Relaxed crystal structures

WMoTe4 (Pmma), relaxed in vdW-DF-cx:
{"group": "Pmma", "cell": {"a": 13.926, "b": 3.507, "c": 6.075}, "sites": [["Mo", "2e", 0.25, 0, 0.3325], ["W", "2f", 0.25, 0.5, 0.834], ["Te", "4i", 0.1195, 0, 0.666], ["Te", "4j", 0.1193, 0.5, 0.1672]]}

WMoTe4 (Pmmn), relaxed in vdW-DF-cx:
{"group": "Pmmn", "origin": 2, "cell": {"a": 14.328, "b": 3.515, "c": 6.087}, "sites": [["Mo", "2a", 0.25, 0.25, 0.2491], ["W", "2b", 0.25, 0.75, 0.7506], ["Te", "4f", 0.1235, 0.25, 0.5826], ["Te", "4f", 0.6233, 0.25, 0.9163]]}

WMoTe4 (Pm), relaxed in vdW-DF-cx:
{"group": "Pm", "cell": {"a": 6.087, "b": 3.514, "c": 7.28, "beta": 106.17}, "sites": [["Mo", "1a", 0, 0, 0], ["W", "1b", 0.5014, 0.5, 0.0001], ["Te", "1a", 0.4199, 0, 0.2598], ["Te", "1a", 0.2471, 0, 0.7409], ["Te", "1b", 0.9212, 0.5, 0.2599], ["Te", "1b", 0.7481, 0.5, 0.7406]]}

ReTcTe4 (P-1), relaxed in vdW-DF-cx:
{"group": "P-1", "cell": {"a": 7.006, "b": 7.188, "c": 7.172, "alpha": 73.53, "beta": 104.73, "gamma": 119.61}, "sites": [["Re", "2i", 0.1884, 0.2014, -0.0045], ["Tc", "2i", 0.2506, 0.8224, 0.0095], ["Te", "2i", 0.1354, 0.8815, 0.3042], ["Te", "2i", 0.6146, 0.8324, 0.2638], ["Te", "2i", 0.1179, 0.3949, 0.2208], ["Te", "2i", 0.6183, 0.3625, 0.1941]]}

WMoTe4 (Pnma), relaxed in vdW-DF-cx:
{"group": "Pnma", "cell": {"a": 6.075, "b": 13.923, "c": 7.015}, "sites": [["Mo", "4c", 0.0839, 0.25, 0.1255], ["W", "4c", 0.0827, 0.25, 0.6244], ["Te", "8d", 0.4165, 0.1193, 0.1256], ["Te", "8d", 0.4169, 0.1195, 0.6244]]}

WMoTe4 (Pmc21), relaxed in vdW-DF-cx:
{"group": "Pmc2_1", "cell": {"a": 3.511, "b": 6.081, "c": 27.912}, "sites": [["Mo", "2a", 0, 0.9993, 0], ["W", "2b", 0.5, 0.5006, 0], ["Te", "2a", 0, 0.3327, 0.065], ["Te", "2a", 0, 0.3326, 0.9349], ["Te", "2b", 0.5, 0.8338, 0.0651], ["Te", "2b", 0.5, 0.8339, 0.9349], ["Mo", "2a", 0, 0.3341, 0.2492], ["W", "2b", 0.5, 0.8327, 0.2492], ["Te", "2a", 0, 0.0007, 0.1841], ["Te", "2a", 0, 0.0007, 0.3142], ["Te", "2b", 0.5, 0.4996, 0.184], ["Te", "2b", 0.5, 0.4995, 0.3143]]}

WMoTe4 (Cm), relaxed in vdW-DF-cx:
{"group": "Cm", "cell": {"a": 14.129, "b": 3.514, "c": 6.087, "beta": 98.27}, "sites": [["Mo", "2a", 0, 0, 0], ["W", "2a", 0.4999, 0, 0.4986], ["Te", "2a", 0.1297, 0, 0.7098], ["Te", "2a", 0.8703, 0, 0.6233], ["Te", "2a", 0.63, 0, 0.2089], ["Te", "2a", 0.3703, 0, 0.1221]]}

HfSiTe4 (Cmc21), relaxed in vdW-DF-cx:
{"group": "Cmc2_1", "cell": {"a": 3.933, "b": 15.682, "c": 10.832}, "sites": [["Hf", "4a", 0, 0.1522, 0], ["Si", "4a", 0, 0.269, 0.1884], ["Te", "4a", 0, 0.1216, 0.7229], ["Te", "4a", 0, 0.2191, 0.4212], ["Te", "4a", 0, 0.3979, 0.6916], ["Te", "4a", 0, 0.4852, 0.4674]]}
